Relaxed crystal structures

Rb2NaGaSb2 (Ibam), relaxed in r2SCAN+rVV10:
{"group": "Ibam", "cell": {"a": 7.189, "b": 16.031, "c": 7.097}, "sites": [["Rb", "8j", 0.2349, 0.1689, 0], ["Na", "4a", 0, 0, 0.25], ["Ga", "4b", 0.5, 0, 0.25], ["Sb", "8j", 0.2054, 0.4064, 0]]}

KLi2LaSb2 (P-3m1), relaxed in r2SCAN+rVV10:
{"group": "P-3m1", "cell": {"a": 4.751, "c": 8.817}, "sites": [["La", "1a", 0, 0, 0], ["K", "1b", 0, 0, 0.5], ["Li", "2d", "1/3", "2/3", 0.752], ["Sb", "2d", "1/3", "2/3", 0.2144]]}

NaBa3SiSb (Pmn21), relaxed in r2SCAN+rVV10:
{"group": "Pmn2_1", "cell": {"a": 5.199, "b": 8.59, "c": 9.829}, "sites": [["Na", "2a", 0, 0.8847, 0.08], ["Ba", "2a", 0, 0.403, 0.4385], ["Ba", "2a", 0, 0.783, 0.6958], ["Ba", "2a", 0, 0.2776, 0.8252], ["Si", "2a", 0, 0.5044, 0.1174], ["Sb", "2a", 0, 0.0027, 0.3984]]}

NaBa3SnSb (Pmn21), relaxed in r2SCAN+rVV10:
{"group": "Pmn2_1", "cell": {"a": 5.323, "b": 8.734, "c": 10.212}, "sites": [["Na", "2a", 0, 0.8933, 0.082], ["Ba", "2a", 0, 0.3892, 0.445], ["Ba", "2a", 0, 0.7896, 0.6971], ["Ba", "2a", 0, 0.2736, 0.8307], ["Sn", "2a", 0, 0.5041, 0.1271], ["Sb", "2a", 0, -0.0025, 0.4012]]}

NaBa3SiSb (P21/m), relaxed in r2SCAN+rVV10:
{"group": "P2_1/m", "cell": {"a": 8.529, "b": 5.126, "c": 10.011, "beta": 89.06}, "sites": [["Na", "2e", 0.1423, 0.25, 0.0688], ["Ba", "2e", 0.6612, 0.25, 0.432], ["Ba", "2e", 0.0051, 0.25, 0.6988], ["Ba", "2e", 0.534, 0.25, 0.8244], ["Si", "2e", 0.2597, 0.25, 0.3742], ["Sb", "2e", 0.7676, 0.25, 0.0996]]}

NaCa3SnSb (Pmn21), relaxed in r2SCAN:
{"group": "Pmn2_1", "cell": {"a": 4.847, "b": 7.979, "c": 9.523}, "sites": [["Na", "2a", 0, 0.8963, 0.078], ["Ca", "2a", 0, 0.3924, 0.4491], ["Ca", "2a", 0, 0.7842, 0.6881], ["Ca", "2a", 0, 0.2798, 0.8336], ["Sn", "2a", 0, 0.4954, 0.1321], ["Sb", "2a", 0, -0.0016, 0.3923]]}

Ca4InSb (Pmn21), relaxed in r2SCAN:
{"group": "Pmn2_1", "cell": {"a": 5.077, "b": 8.048, "c": 9.54}, "sites": [["Ca", "2a", 0, 0.9082, 0.075], ["Ca", "2a", 0, 0.3934, 0.4306], ["Ca", "2a", 0, 0.7438, 0.6796], ["Ca", "2a", 0, 0.2946, 0.824], ["In", "2a", 0, 0.5142, 0.1132], ["Sb", "2a", 0, -0.0092, 0.3967]]}

Sr2Ca2InSb (P21/m), relaxed in r2SCAN+rVV10:
{"group": "P2_1/m", "cell": {"a": 8.423, "b": 5.164, "c": 9.609, "beta": 89.48}, "sites": [["Ca", "2e", 0.1495, 0.25, 0.0793], ["Ca", "2e", 0.649, 0.25, 0.4331], ["Sr", "2e", 0.0185, 0.25, 0.6706], ["Sr", "2e", 0.5244, 0.25, 0.8089], ["In", "2e", 0.2654, 0.25, 0.3854], ["Sb", "2e", 0.7661, 0.25, 0.1018]]}

NaCa3SiSb (Pmc21), relaxed in r2SCAN:
{"group": "Pmc2_1", "cell": {"a": 4.762, "b": 9.294, "c": 7.727}, "sites": [["Ca", "2a", 0, 0.829, 0.15], ["Ca", "2a", 0, 0.4219, 0.0631], ["Si", "2a", 0, 0.132, 0.2605], ["Na", "2b", 0.5, 0.6972, 0.8653], ["Ca", "2b", 0.5, 0.0787, 1.0022], ["Sb", "2b", 0.5, 0.3696, 0.7699]]}

LiCa3SnSb (Pmc21), relaxed in r2SCAN:
{"group": "Pmc2_1", "cell": {"a": 4.805, "b": 9.132, "c": 7.836}, "sites": [["Ca", "2a", 0, 0.8258, 0.15], ["Ca", "2a", 0, 0.4472, 0.0254], ["Sn", "2a", 0, 0.1546, 0.255], ["Li", "2b", 0.5, 0.6894, 0.8574], ["Ca", "2b", 0.5, 0.0815, 0.9867], ["Sb", "2b", 0.5, 0.3744, 0.7409]]}

KSr3SnSb (Pmc21), relaxed in r2SCAN+rVV10:
{"group": "Pmc2_1", "cell": {"a": 5.235, "b": 10.317, "c": 8.359}, "sites": [["Sr", "2a", 0, 0.8199, 0.15], ["Sr", "2a", 0, 0.4196, 0.042], ["Sn", "2a", 0, 0.1273, 0.2485], ["K", "2b", 0.5, 0.6811, 0.8544], ["Sr", "2b", 0.5, 0.0715, 0.9804], ["Sb", "2b", 0.5, 0.36, 0.7715]]}

KBa3SnSb (Pmc21), relaxed in r2SCAN+rVV10:
{"group": "Pmc2_1", "cell": {"a": 5.69, "b": 10.544, "c": 8.529}, "sites": [["Ba", "2a", 0, 0.8268, 0.15], ["K", "2a", 0, 0.4398, -0.003], ["Sn", "2a", 0, 0.1475, 0.2379], ["Ba", "2b", 0.5, 0.663, 0.8156], ["Ba", "2b", 0.5, 0.0705, 0.9721], ["Sb", "2b", 0.5, 0.3438, 0.7295]]}
